Relaxed structures: Fm-3m Al(110) on P-421m BaS3(101)

10 cells of Al(110) on 2 of BaS3(101), with [001] along [10-1]; the film is strained by +1.0% and −2.3% in the plane and +0.7% along its normal. The learned potential PET-MAD placed the film on the substrate, for up to three pairs of terminations. DFT then relaxed up to 6 Å on each side of the interface, with the rest of the substrate held and the rest of the film rigid, and the same atoms of each slab alone.

The interface (Al90Ba24S72), relaxed in r2SCAN+rVV10:
186
Lattice="0 8.0323 0 -13.7377 0 0 0 0 48" pbc="T T F"
S -9.108 2.552 7.01
S -2.24 2.552 7.01
Ba -10.295 7.825 7.844
Ba -3.426 7.825 7.844
S -11.452 4.747 8.277
S -4.583 4.747 8.277
S -13.682 7.42 8.31
S -6.813 7.42 8.31
S -8.08 5.816 8.588
S -1.211 5.816 8.588
S -10.237 3.094 8.656
S -3.368 3.094 8.656
Ba -6.928 2.901 9.337
Ba -0.059 2.901 9.337
S -12.546 7.954 9.971
S -5.677 7.954 9.971
S -9.065 0.553 10.663
S -2.197 0.553 10.663
Ba -10.315 5.653 11.189
Ba -3.446 5.653 11.189
S -11.548 2.691 11.897
S -4.679 2.691 11.897
S -6.878 5.264 11.923
S -0.009 5.264 11.923
S -10.327 1.046 12.239
S -3.458 1.046 12.239
S -8.1 3.614 12.248
S -1.231 3.614 12.248
Ba -6.869 0.601 12.967
Ba 0 0.601 12.967
S -12.507 5.719 13.524
S -5.638 5.719 13.524
S -9.072 6.453 14.191
S -2.204 6.453 14.191
Ba -10.303 3.538 14.748
Ba -3.434 3.538 14.748
S -11.534 0.525 15.467
S -4.665 0.525 15.467
S -6.869 3.091 15.486
S 0 3.091 15.486
S -8.1 1.456 15.808
S -1.231 1.456 15.808
S -10.303 6.923 15.789
S -3.434 6.923 15.789
Ba -6.869 6.475 16.528
Ba 0 6.475 16.528
S -12.507 3.561 17.084
S -5.638 3.561 17.084
S -9.072 4.294 17.752
S -2.204 4.294 17.752
Ba -10.303 1.38 18.308
Ba -3.434 1.38 18.308
S -6.869 0.932 19.047
S 0 0.932 19.047
S -11.534 6.399 19.028
S -4.665 6.399 19.028
S -10.303 4.765 19.35
S -3.434 4.765 19.35
S -8.1 7.33 19.369
S -1.231 7.33 19.369
Ba -6.869 4.317 20.089
Ba 0 4.317 20.089
S -12.507 1.403 20.645
S -5.638 1.403 20.645
S -9.072 2.136 21.313
S -2.204 2.136 21.313
Ba -10.303 7.254 21.869
Ba -3.434 7.254 21.869
S -6.837 6.917 22.538
S -11.538 4.247 22.596
S -4.667 4.266 22.586
S -0.042 6.813 22.58
S -8.074 5.271 22.756
S -10.331 2.585 22.897
S -3.451 2.617 22.9
S -1.271 5.173 22.881
Ba -6.923 2.273 23.66
Ba -0.013 2.265 23.76
S -5.563 7.398 24.148
S -12.481 7.215 24.164
S -9.166 0.041 24.815
S -2.135 8.001 24.934
Ba -9.993 4.831 25.291
Ba -3.593 4.845 25.496
S -6.955 4.452 25.835
S -11.576 2.184 26.246
S -0.251 4.476 26.349
S -10.428 0.462 26.421
S -3.093 7.866 26.745
Ba -6.971 7.357 26.903
Ba -13.527 7.747 27.005
S -1.252 2.857 27.244
S -4.383 1.431 27.267
S -7.801 2.188 28.184
S -10.527 5.732 28.219
S -4.944 5.372 28.365
Al -3.721 1.938 29.541
Al -0.887 2.288 29.514
Al -9.247 1.922 29.874
Al -11.894 2.008 29.86
Al -6.387 1.971 29.919
Al -11.969 5.897 29.945
Al -9.062 5.902 29.941
Al -0.878 5.896 29.947
Al -6.425 5.846 30.031
Al -3.487 5.993 29.957
Al -2.226 0.151 30.949
Al -13.29 0.019 31.082
Al -2.295 3.875 31.216
Al -10.53 7.951 31.228
Al -4.983 7.999 31.183
Al -4.975 3.835 31.294
Al -13.274 3.913 31.261
Al -10.514 3.91 31.316
Al -7.774 3.906 31.347
Al -7.756 7.963 31.257
Al -11.9 1.902 32.688
Al -9.136 1.899 32.739
Al -3.618 1.889 32.7
Al -0.906 1.903 32.685
Al -6.364 5.946 32.739
Al -11.892 5.968 32.733
Al -9.123 5.959 32.734
Al -3.625 5.966 32.703
Al -0.901 5.984 32.672
Al -6.378 1.898 32.76
Al -13.262 3.938 34.121
Al -10.51 3.938 34.136
Al -4.995 3.937 34.143
Al -2.257 3.935 34.114
Al -13.263 7.948 34.13
Al -10.51 7.945 34.139
Al -4.995 7.938 34.131
Al -2.257 7.942 34.137
Al -7.75 3.937 34.16
Al -7.755 7.95 34.163
Al -11.874 1.924 35.625
Al -9.127 1.924 35.625
Al -6.379 1.924 35.625
Al -3.632 1.924 35.625
Al -0.884 1.924 35.625
Al -11.874 5.94 35.625
Al -9.127 5.94 35.625
Al -6.379 5.94 35.625
Al -3.632 5.94 35.625
Al -0.884 5.94 35.625
Al -13.248 3.931 37.073
Al -10.5 3.931 37.073
Al -7.753 3.931 37.073
Al -5.005 3.931 37.073
Al -2.258 3.931 37.073
Al -13.248 7.947 37.073
Al -10.5 7.947 37.073
Al -7.753 7.947 37.073
Al -5.005 7.947 37.073
Al -2.258 7.947 37.073
Al -11.874 1.924 38.447
Al -9.126 1.924 38.447
Al -6.379 1.924 38.447
Al -3.631 1.924 38.447
Al -0.884 1.924 38.447
Al -11.874 5.94 38.447
Al -9.126 5.94 38.447
Al -6.379 5.94 38.447
Al -3.631 5.94 38.447
Al -0.884 5.94 38.447
Al -13.249 3.932 39.924
Al -10.502 3.932 39.924
Al -7.754 3.932 39.924
Al -5.007 3.932 39.924
Al -2.259 3.932 39.924
Al -13.249 7.948 39.924
Al -10.502 7.948 39.924
Al -7.754 7.948 39.924
Al -5.007 7.948 39.924
Al -2.259 7.948 39.924
Al -11.876 1.926 41.253
Al -9.129 1.926 41.253
Al -6.381 1.926 41.253
Al -3.634 1.926 41.253
Al -0.886 1.926 41.253
Al -11.876 5.942 41.253
Al -9.129 5.942 41.253
Al -6.381 5.942 41.253
Al -3.634 5.942 41.253
Al -0.886 5.942 41.253

The strained slab of Fm-3m Al(110) alone (Al90), relaxed in r2SCAN+rVV10:
90
Lattice="0 8.0323 0 -13.7377 0 0 0 0 25.6" pbc="T T F"
Al -11.859 2.004 7.102
Al -9.112 2.004 7.102
Al -6.364 2.004 7.102
Al -3.617 2.004 7.102
Al -0.869 2.004 7.102
Al -11.859 6.02 7.102
Al -9.112 6.02 7.102
Al -6.364 6.02 7.102
Al -3.617 6.02 7.102
Al -0.869 6.02 7.102
Al -13.233 4.012 8.413
Al -10.486 4.012 8.413
Al -7.738 4.012 8.413
Al -4.99 4.012 8.413
Al -2.243 4.012 8.413
Al -13.233 8.028 8.413
Al -10.486 8.028 8.413
Al -7.738 8.028 8.413
Al -4.991 8.028 8.413
Al -2.243 8.028 8.413
Al -11.86 2.004 9.902
Al -9.112 2.004 9.902
Al -6.364 2.004 9.902
Al -3.617 2.004 9.902
Al -0.869 2.004 9.902
Al -11.86 6.02 9.902
Al -9.112 6.02 9.902
Al -6.364 6.02 9.902
Al -3.617 6.02 9.902
Al -0.869 6.02 9.902
Al -13.233 4.012 11.313
Al -10.486 4.012 11.313
Al -7.738 4.012 11.313
Al -4.991 4.012 11.313
Al -2.243 4.012 11.313
Al -13.233 8.028 11.313
Al -10.486 8.028 11.313
Al -7.738 8.028 11.313
Al -4.991 8.028 11.313
Al -2.243 8.028 11.313
Al -11.86 2.004 12.791
Al -9.112 2.004 12.791
Al -6.365 2.004 12.791
Al -3.617 2.004 12.791
Al -0.87 2.004 12.791
Al -11.86 6.02 12.791
Al -9.112 6.02 12.791
Al -6.365 6.02 12.791
Al -3.617 6.02 12.791
Al -0.87 6.02 12.791
Al -13.233 4.011 14.239
Al -10.486 4.011 14.239
Al -7.738 4.011 14.239
Al -4.991 4.011 14.239
Al -2.243 4.011 14.239
Al -13.233 8.027 14.239
Al -10.486 8.027 14.239
Al -7.738 8.027 14.239
Al -4.991 8.027 14.239
Al -2.243 8.027 14.239
Al -11.859 2.003 15.612
Al -9.112 2.003 15.612
Al -6.364 2.003 15.612
Al -3.617 2.003 15.612
Al -0.869 2.003 15.612
Al -11.859 6.02 15.612
Al -9.112 6.02 15.612
Al -6.364 6.02 15.612
Al -3.617 6.02 15.612
Al -0.869 6.02 15.612
Al -13.235 4.012 17.09
Al -10.488 4.012 17.09
Al -7.74 4.012 17.09
Al -4.992 4.012 17.09
Al -2.245 4.012 17.09
Al -13.235 8.028 17.09
Al -10.488 8.028 17.09
Al -7.74 8.028 17.09
Al -4.992 8.028 17.09
Al -2.245 8.028 17.09
Al -11.862 2.006 18.419
Al -9.114 2.006 18.419
Al -6.367 2.006 18.419
Al -3.619 2.006 18.419
Al -0.872 2.006 18.419
Al -11.862 6.022 18.419
Al -9.114 6.022 18.419
Al -6.367 6.022 18.419
Al -3.619 6.022 18.419
Al -0.872 6.022 18.419
